Relaxed structures from a DFT study of P on Ge's site at the 30° Shockley partial in Ge (Fd-3m)

They can include metastable forms and reference structures, such as a clean host or a free molecule. Learned potentials proposed many of the starting structures, and made any amorphous part.

The defect in the dipole's cell (Ge575P, charge +1), relaxed in r2SCAN:
576
Lattice="21.4749 -19.7064 0.976 20.3655 19.7064 -0.8394 0 0 16.0607" pbc="T T T"
Ge 12.515 9.42 -0.338
Ge 28.772 10.251 -0.282
Ge 17.225 6.145 -0.163
Ge 26.491 6.964 -0.192
Ge 26.472 9.413 -0.199
Ge 14.854 10.234 -0.216
Ge 14.882 12.705 -0.192
Ge 21.941 2.859 -0.054
Ge 17.279 3.686 -0.094
Ge 24.243 3.687 -0.083
Ge 24.187 6.141 -0.137
Ge 19.547 6.958 -0.135
Ge 19.527 9.417 -0.149
Ge 21.846 10.234 -0.146
Ge 21.854 12.692 -0.115
Ge 17.221 13.514 -0.124
Ge 24.169 13.513 -0.143
Ge 24.204 15.969 -0.075
Ge 17.282 15.975 -0.046
Ge 19.621 16.806 -0.021
Ge 19.748 -0.418 0.086
Ge 15.2 0.404 0.072
Ge 22.047 0.404 0.063
Ge 12.935 -0.43 0.153
Ge 12.97 -2.901 0.286
Ge 26.896 -2.863 0.267
Ge 29.327 -6.949 0.424
Ge 10.748 -6.302 0.46
Ge 31.662 -6.1 0.527
Ge 10.741 -3.895 0.459
Ge 31.653 -3.602 0.458
Ge 8.412 -7.023 0.584
Ge 6.141 -2.897 0.702
Ge 34.007 -2.829 0.893
Ge 6.201 -0.411 0.878
Ge 3.944 0.427 0.977
Ge 41.292 -0.428 1.11
Ge 39.009 0.422 1.168
Ge 4.232 2.885 1.203
Ge 6.602 3.686 1.282
Ge 34.24 -0.362 1.389
Ge 6.648 6.154 1.369
Ge 34.571 3.743 1.498
Ge 34.573 6.194 1.54
Ge 8.997 6.938 1.58
Ge 11.347 10.265 1.64
Ge 32.253 2.971 1.737
Ge 13.713 6.135 1.747
Ge 29.956 7.009 1.668
Ge 29.945 9.45 1.694
Ge 9.599 -0.654 1.793
Ge 11.434 2.809 1.753
Ge 13.755 3.669 1.831
Ge 27.663 6.16 1.804
Ge 16.041 6.958 1.828
Ge 16.03 9.423 1.807
Ge 25.313 10.228 1.818
Ge 25.314 12.677 1.845
Ge 18.458 2.862 1.938
Ge 25.413 2.867 1.925
Ge 20.77 3.681 1.942
Ge 27.703 3.707 1.856
Ge 20.712 6.137 1.883
Ge 23.025 6.956 1.871
Ge 23.002 9.41 1.858
Ge 18.359 10.236 1.855
Ge 18.376 12.698 1.887
Ge 20.702 13.516 1.903
Ge 30.141 -0.357 2.03
Ge 25.555 0.412 2.015
Ge 20.753 15.975 1.978
Ge 23.075 16.806 1.957
Ge 16.288 -0.42 2.134
Ge 23.254 -0.419 2.059
Ge 11.748 0.382 2.133
Ge 18.588 0.408 2.091
Ge 18.769 -16.812 2.192
Ge 21.092 -15.982 2.172
Ge 21.141 -13.523 2.247
Ge 21.067 -3.692 2.209
Ge 16.422 -2.876 2.225
Ge 23.381 -2.873 2.213
Ge 16.521 -12.698 2.306
Ge 23.469 -12.704 2.264
Ge 16.52 -10.244 2.332
Ge 23.485 -10.241 2.296
Ge 18.834 -9.424 2.292
Ge 25.817 -9.425 2.344
Ge 18.811 -6.968 2.279
Ge 25.808 -6.957 2.323
Ge 14.174 -6.165 2.346
Ge 21.125 -6.149 2.268
Ge 14.129 -3.71 2.292
Ge 28.099 -3.656 2.321
Ge 28.141 -6.131 2.404
Ge 9.582 -3.011 2.433
Ge 30.439 -2.806 2.409
P 32.245 0.664 2.392
Ge 30.493 -10.281 2.51
Ge 11.897 -9.458 2.455
Ge 11.882 -7.019 2.48
Ge 32.844 -6.955 2.571
Ge 7.256 -6.219 2.611
Ge 7.277 -3.78 2.655
Ge 35.191 -6.167 2.778
Ge 7.576 0.374 2.802
Ge 35.238 -3.697 2.868
Ge 37.607 -2.9 2.945
Ge 2.827 -0.428 2.977
Ge 0.543 0.417 3.038
Ge 37.887 -0.441 3.16
Ge 35.638 0.427 3.289
Ge 7.801 2.822 3.272
Ge 35.712 2.904 3.463
Ge 10.176 6.079 3.624
Ge 33.431 7.014 3.567
Ge 10.172 3.582 3.686
Ge 31.082 3.876 3.699
Ge 31.098 6.289 3.682
Ge 12.511 6.936 3.726
Ge 12.516 9.421 3.679
Ge 28.789 10.235 3.733
Ge 26.502 6.97 3.821
Ge 26.477 9.421 3.815
Ge 14.851 10.241 3.801
Ge 14.873 12.714 3.83
Ge 14.95 2.853 3.884
Ge 28.85 2.902 3.869
Ge 17.272 3.679 3.923
Ge 24.25 3.685 3.931
Ge 17.218 6.139 3.854
Ge 24.197 6.141 3.876
Ge 19.54 6.956 3.881
Ge 19.525 9.415 3.865
Ge 21.845 10.234 3.869
Ge 21.86 12.693 3.898
Ge 17.214 13.517 3.898
Ge 24.178 13.514 3.87
Ge 24.225 15.973 3.935
Ge 28.911 0.439 3.999
Ge 21.948 2.862 3.959
Ge 17.266 15.978 3.982
Ge 19.604 16.807 4
Ge 19.796 -0.414 4.088
Ge 26.646 -0.418 4.069
Ge 15.075 0.401 4.121
Ge 22.095 0.408 4.064
Ge 22.22 -16.817 4.172
Ge 17.65 -15.973 4.228
Ge 24.56 -15.987 4.195
Ge 17.595 -3.695 4.232
Ge 24.56 -3.696 4.244
Ge 19.897 -2.87 4.205
Ge 12.767 -0.456 4.232
Ge 17.675 -13.517 4.294
Ge 24.62 -13.526 4.275
Ge 19.991 -12.699 4.265
Ge 26.96 -12.716 4.341
Ge 19.995 -10.241 4.296
Ge 15.368 -9.422 4.349
Ge 22.316 -9.425 4.3
Ge 15.346 -6.971 4.341
Ge 22.294 -6.967 4.285
Ge 24.617 -6.153 4.314
Ge 17.652 -6.15 4.287
Ge 12.972 -2.903 4.309
Ge 26.877 -2.863 4.287
Ge 13.069 -10.261 4.43
Ge 26.986 -10.245 4.366
Ge 29.336 -6.949 4.44
Ge 29.326 -9.434 4.488
Ge 10.7 -6.173 4.484
Ge 31.676 -6.106 4.54
Ge 10.683 -3.71 4.491
Ge 31.697 -3.612 4.484
Ge 8.408 -7.023 4.601
Ge 6.184 -2.927 4.708
Ge 6.398 -0.46 4.824
Ge 34.081 -2.873 4.882
Ge 4.095 0.407 4.941
Ge 32.318 0.641 4.937
Ge 34.455 -0.44 5.241
Ge 41.218 -0.427 5.167
Ge 38.928 0.416 5.241
Ge 4.254 2.876 5.206
Ge 6.616 3.677 5.277
Ge 6.657 6.148 5.372
Ge 34.592 3.792 5.483
Ge 32.297 3.005 5.594
Ge 34.594 6.226 5.551
Ge 9.002 6.937 5.59
Ge 29.954 7.009 5.735
Ge 29.946 9.449 5.734
Ge 11.346 10.266 5.657
Ge 11.403 2.791 5.783
Ge 13.701 6.123 5.767
Ge 27.658 6.163 5.827
Ge 16.033 6.95 5.844
Ge 16.027 9.417 5.82
Ge 25.312 10.225 5.835
Ge 30.254 -0.376 5.918
Ge 13.738 3.651 5.853
Ge 27.693 3.712 5.876
Ge 20.715 6.138 5.895
Ge 23.027 6.955 5.883
Ge 23.001 9.409 5.872
Ge 18.358 10.231 5.869
Ge 18.38 12.692 5.899
Ge 25.308 12.674 5.866
Ge 20.706 13.515 5.914
Ge 18.463 2.863 5.95
Ge 25.406 2.868 5.95
Ge 20.773 3.682 5.955
Ge 20.76 15.974 5.986
Ge 23.085 16.807 5.963
Ge 16.326 -0.421 6.099
Ge 23.231 -0.419 6.105
Ge 18.616 0.409 6.073
Ge 25.523 0.414 6.079
Ge 18.757 -16.817 6.22
Ge 21.082 -15.984 6.196
Ge 21.066 -3.691 6.226
Ge 16.427 -2.877 6.231
Ge 23.378 -2.873 6.231
Ge 21.134 -13.524 6.267
Ge 16.536 -12.678 6.316
Ge 23.461 -12.702 6.282
Ge 16.529 -10.23 6.347
Ge 23.481 -10.24 6.312
Ge 18.84 -9.416 6.309
Ge 18.812 -6.962 6.299
Ge 25.806 -6.96 6.337
Ge 21.126 -6.146 6.286
Ge 14.136 -3.714 6.312
Ge 28.101 -3.664 6.331
Ge 11.574 0.356 6.257
Ge 11.898 -9.463 6.443
Ge 25.813 -9.427 6.361
Ge 11.887 -7.026 6.442
Ge 14.18 -6.168 6.354
Ge 28.14 -6.137 6.415
Ge 30.438 -2.811 6.4
Ge 30.494 -10.283 6.525
Ge 32.839 -6.954 6.595
Ge 7.248 -6.225 6.633
Ge 9.549 -3 6.583
Ge 7.254 -3.788 6.704
Ge 35.183 -6.165 6.81
Ge 35.229 -3.696 6.913
Ge 2.893 -0.425 6.933
Ge 7.389 0.411 6.927
Ge 37.585 -2.888 6.976
Ge 0.605 0.417 7.006
Ge 37.727 -0.418 7.233
Ge 9.528 -0.648 7.258
Ge 7.763 2.844 7.306
Ge 35.423 0.457 7.358
Ge 35.656 2.922 7.477
Ge 10.166 6.083 7.644
Ge 33.434 7.018 7.583
Ge 10.153 3.589 7.708
Ge 31.151 3.696 7.695
Ge 31.144 6.162 7.694
Ge 12.505 6.936 7.743
Ge 12.515 9.42 7.694
Ge 28.773 10.249 7.747
Ge 26.492 6.965 7.841
Ge 26.472 9.414 7.831
Ge 14.854 10.233 7.816
Ge 14.882 12.702 7.842
Ge 14.965 2.853 7.896
Ge 28.863 2.895 7.872
Ge 17.279 3.687 7.937
Ge 17.225 6.146 7.868
Ge 24.187 6.14 7.893
Ge 19.547 6.959 7.897
Ge 19.526 9.417 7.882
Ge 21.846 10.234 7.885
Ge 21.852 12.693 7.917
Ge 17.221 13.515 7.906
Ge 24.168 13.513 7.888
Ge 29.071 0.45 7.953
Ge 21.941 2.86 7.977
Ge 24.241 3.687 7.95
Ge 17.281 15.976 7.987
Ge 24.203 15.97 7.956
Ge 19.62 16.807 8.009
Ge 19.75 -0.417 8.115
Ge 26.765 -0.415 8.058
Ge 15.201 0.404 8.104
Ge 22.049 0.405 8.091
Ge 22.235 -16.818 8.18
Ge 17.617 -15.98 8.246
Ge 24.574 -15.99 8.2
Ge 17.587 -3.692 8.249
Ge 19.89 -2.871 8.221
Ge 12.936 -0.43 8.184
Ge 17.663 -13.521 8.312
Ge 24.626 -13.529 8.283
Ge 19.982 -12.702 8.283
Ge 19.995 -10.243 8.312
Ge 22.316 -9.425 8.316
Ge 22.299 -6.965 8.3
Ge 24.622 -6.15 8.328
Ge 17.642 -6.148 8.305
Ge 24.567 -3.69 8.258
Ge 12.971 -2.901 8.317
Ge 26.889 -2.866 8.299
Ge 26.967 -12.725 8.351
Ge 26.987 -10.252 8.379
Ge 13.052 -10.242 8.448
Ge 15.363 -9.426 8.366
Ge 15.335 -6.975 8.36
Ge 29.324 -9.436 8.502
Ge 29.328 -6.951 8.456
Ge 10.748 -6.302 8.49
Ge 10.741 -3.896 8.489
Ge 31.669 -3.598 8.499
Ge 8.412 -7.025 8.613
Ge 31.663 -6.095 8.558
Ge 6.141 -2.898 8.733
Ge 34.039 -2.837 8.913
Ge 6.199 -0.412 8.909
Ge 3.94 0.427 9.007
Ge 41.285 -0.426 9.138
Ge 38.999 0.42 9.198
Ge 4.231 2.885 9.234
Ge 6.601 3.686 9.313
Ge 34.259 -0.389 9.38
Ge 6.647 6.153 9.399
Ge 34.562 3.774 9.528
Ge 34.587 6.212 9.571
Ge 8.996 6.938 9.61
Ge 32.261 2.998 9.748
Ge 29.958 7.009 9.7
Ge 29.946 9.448 9.723
Ge 11.346 10.267 9.671
Ge 9.598 -0.654 9.824
Ge 11.434 2.809 9.784
Ge 13.712 6.136 9.778
Ge 27.666 6.157 9.834
Ge 16.029 9.425 9.84
Ge 25.314 10.228 9.849
Ge 13.755 3.67 9.862
Ge 27.707 3.703 9.891
Ge 20.714 6.137 9.914
Ge 16.04 6.96 9.86
Ge 23.026 6.955 9.903
Ge 23.003 9.409 9.889
Ge 18.358 10.237 9.886
Ge 18.375 12.699 9.919
Ge 25.314 12.677 9.875
Ge 20.701 13.518 9.934
Ge 30.091 -0.396 10.046
Ge 25.553 0.411 10.047
Ge 18.459 2.862 9.969
Ge 25.416 2.865 9.956
Ge 20.771 3.68 9.973
Ge 20.751 15.977 10.01
Ge 23.073 16.806 9.989
Ge 23.254 -0.419 10.089
Ge 18.593 0.408 10.122
Ge 18.764 -16.815 10.223
Ge 21.087 -15.985 10.202
Ge 21.069 -3.69 10.239
Ge 23.381 -2.873 10.243
Ge 16.291 -0.42 10.165
Ge 11.748 0.382 10.164
Ge 21.139 -13.527 10.278
Ge 16.528 -12.683 10.337
Ge 23.465 -12.709 10.294
Ge 23.48 -10.247 10.326
Ge 18.839 -9.418 10.323
Ge 18.814 -6.964 10.309
Ge 21.127 -6.146 10.298
Ge 14.13 -3.71 10.322
Ge 28.083 -3.684 10.35
Ge 16.424 -2.875 10.255
Ge 16.527 -10.234 10.363
Ge 25.81 -9.435 10.374
Ge 25.798 -6.971 10.353
Ge 14.175 -6.164 10.377
Ge 28.126 -6.15 10.434
Ge 30.402 -2.823 10.428
Ge 32.238 0.641 10.379
Ge 30.492 -10.282 10.541
Ge 11.897 -9.457 10.487
Ge 11.883 -7.019 10.51
Ge 9.582 -3.012 10.464
Ge 32.843 -6.953 10.602
Ge 7.257 -6.223 10.642
Ge 7.278 -3.783 10.686
Ge 35.191 -6.167 10.813
Ge 7.575 0.374 10.832
Ge 35.24 -3.701 10.9
Ge 37.607 -2.897 10.977
Ge 2.822 -0.427 11.009
Ge 0.534 0.417 11.07
Ge 37.891 -0.439 11.202
Ge 35.639 0.404 11.299
Ge 7.8 2.822 11.302
Ge 35.701 2.888 11.477
Ge 33.43 7.016 11.596
Ge 10.172 3.583 11.716
Ge 31.096 3.887 11.719
Ge 10.176 6.08 11.655
Ge 31.095 6.292 11.721
Ge 12.515 9.423 11.71
Ge 12.511 6.937 11.757
Ge 26.479 9.419 11.845
Ge 14.85 10.244 11.836
Ge 28.792 10.229 11.766
Ge 14.95 2.853 11.915
Ge 28.869 2.891 11.892
Ge 17.218 6.139 11.884
Ge 24.201 6.139 11.907
Ge 19.541 6.955 11.912
Ge 26.505 6.969 11.851
Ge 19.526 9.415 11.895
Ge 21.846 10.234 11.899
Ge 14.871 12.719 11.865
Ge 21.86 12.693 11.928
Ge 17.213 13.519 11.931
Ge 24.179 13.514 11.9
Ge 28.902 0.421 12.024
Ge 21.951 2.861 11.991
Ge 17.272 3.678 11.954
Ge 24.253 3.683 11.962
Ge 17.265 15.98 12.013
Ge 24.225 15.973 11.965
Ge 19.603 16.808 12.033
Ge 19.802 -0.414 12.121
Ge 26.64 -0.417 12.108
Ge 22.103 0.407 12.099
Ge 22.217 -16.818 12.202
Ge 24.558 -15.989 12.226
Ge 19.9 -2.869 12.236
Ge 15.076 0.401 12.152
Ge 17.636 -15.976 12.255
Ge 17.673 -13.52 12.323
Ge 24.618 -13.527 12.305
Ge 19.989 -12.7 12.295
Ge 19.994 -10.242 12.327
Ge 22.314 -9.426 12.33
Ge 22.292 -6.968 12.316
Ge 24.614 -6.156 12.344
Ge 17.653 -6.148 12.318
Ge 17.597 -3.694 12.263
Ge 24.559 -3.698 12.275
Ge 12.972 -2.904 12.339
Ge 26.873 -2.865 12.314
Ge 12.768 -0.456 12.262
Ge 26.959 -12.717 12.372
Ge 26.985 -10.247 12.396
Ge 15.369 -9.419 12.38
Ge 15.347 -6.97 12.372
Ge 13.07 -10.26 12.462
Ge 29.325 -9.435 12.518
Ge 29.333 -6.952 12.468
Ge 10.701 -6.174 12.516
Ge 10.684 -3.711 12.522
Ge 31.685 -3.605 12.501
Ge 8.41 -7.027 12.633
Ge 31.671 -6.098 12.567
Ge 6.184 -2.928 12.738
Ge 34.072 -2.858 12.903
Ge 6.397 -0.46 12.854
Ge 32.311 0.633 12.938
Ge 4.094 0.407 12.971
Ge 41.216 -0.427 13.208
Ge 4.254 2.876 13.237
Ge 34.443 -0.426 13.274
Ge 38.926 0.416 13.28
Ge 6.616 3.678 13.308
Ge 6.657 6.149 13.403
Ge 34.585 3.784 13.502
Ge 32.296 2.981 13.617
Ge 34.594 6.218 13.576
Ge 9.002 6.938 13.62
Ge 11.346 10.27 13.687
Ge 11.403 2.791 13.813
Ge 13.701 6.123 13.797
Ge 29.958 7.003 13.774
Ge 29.948 9.444 13.773
Ge 30.272 -0.37 13.943
Ge 13.737 3.651 13.882
Ge 27.7 3.709 13.892
Ge 20.716 6.137 13.925
Ge 27.661 6.161 13.857
Ge 16.033 6.95 13.874
Ge 23.028 6.955 13.912
Ge 16.028 9.416 13.85
Ge 23.002 9.409 13.902
Ge 18.359 10.23 13.9
Ge 25.313 10.224 13.864
Ge 18.381 12.692 13.929
Ge 25.308 12.673 13.896
Ge 20.707 13.515 13.945
Ge 18.464 2.863 13.98
Ge 25.413 2.867 13.981
Ge 20.774 3.681 13.985
Ge 20.761 15.974 14.016
Ge 23.086 16.807 13.994
Ge 16.326 -0.422 14.129
Ge 23.238 -0.419 14.145
Ge 18.617 0.409 14.104
Ge 25.533 0.413 14.12
Ge 18.753 -16.817 14.246
Ge 21.079 -15.984 14.226
Ge 21.133 -13.525 14.297
Ge 16.534 -12.68 14.344
Ge 23.46 -12.703 14.313
Ge 23.481 -10.241 14.342
Ge 18.84 -9.416 14.34
Ge 18.813 -6.963 14.33
Ge 21.126 -6.146 14.317
Ge 14.136 -3.714 14.343
Ge 21.068 -3.69 14.258
Ge 16.427 -2.877 14.262
Ge 23.38 -2.873 14.263
Ge 11.574 0.356 14.286
Ge 16.529 -10.231 14.377
Ge 25.812 -9.427 14.391
Ge 25.805 -6.961 14.367
Ge 14.18 -6.168 14.385
Ge 28.137 -6.137 14.443
Ge 28.099 -3.666 14.357
Ge 30.43 -2.804 14.421
Ge 11.898 -9.465 14.475
Ge 11.887 -7.028 14.474
Ge 30.494 -10.281 14.555
Ge 32.837 -6.949 14.621
Ge 9.549 -3 14.613
Ge 7.249 -6.226 14.663
Ge 7.254 -3.789 14.734
Ge 35.178 -6.149 14.846
Ge 35.218 -3.671 14.939
Ge 37.582 -2.885 15.008
Ge 2.896 -0.425 14.965
Ge 0.61 0.417 15.038
Ge 7.389 0.411 14.956
Ge 9.528 -0.648 15.287
Ge 37.724 -0.418 15.283
Ge 7.764 2.845 15.335
Ge 35.411 0.461 15.381
Ge 35.658 2.919 15.493
Ge 33.435 7.01 15.609
Ge 10.153 3.589 15.738
Ge 31.157 3.669 15.711
Ge 10.167 6.083 15.674
Ge 31.151 6.146 15.739
Ge 12.505 6.936 15.772
Ge 14.965 2.853 15.926
Ge 28.86 2.901 15.899
Ge 29.106 0.462 15.971
Ge 26.791 -0.412 16.104
Ge 22.236 -16.817 16.209
Ge 24.574 -15.989 16.23
Ge 17.619 -15.98 16.276
Ge 17.662 -13.522 16.341
Ge 24.627 -13.528 16.313
Ge 19.982 -12.702 16.314
Ge 19.995 -10.243 16.343
Ge 22.316 -9.424 16.347
Ge 22.3 -6.964 16.331
Ge 17.641 -6.149 16.335
Ge 17.586 -3.694 16.28
Ge 24.57 -3.688 16.29
Ge 19.89 -2.872 16.252
Ge 26.967 -12.723 16.381
Ge 26.987 -10.251 16.409
Ge 15.362 -9.429 16.396
Ge 15.334 -6.978 16.391
Ge 24.625 -6.148 16.358
Ge 13.052 -10.247 16.48
Ge 29.324 -9.435 16.533
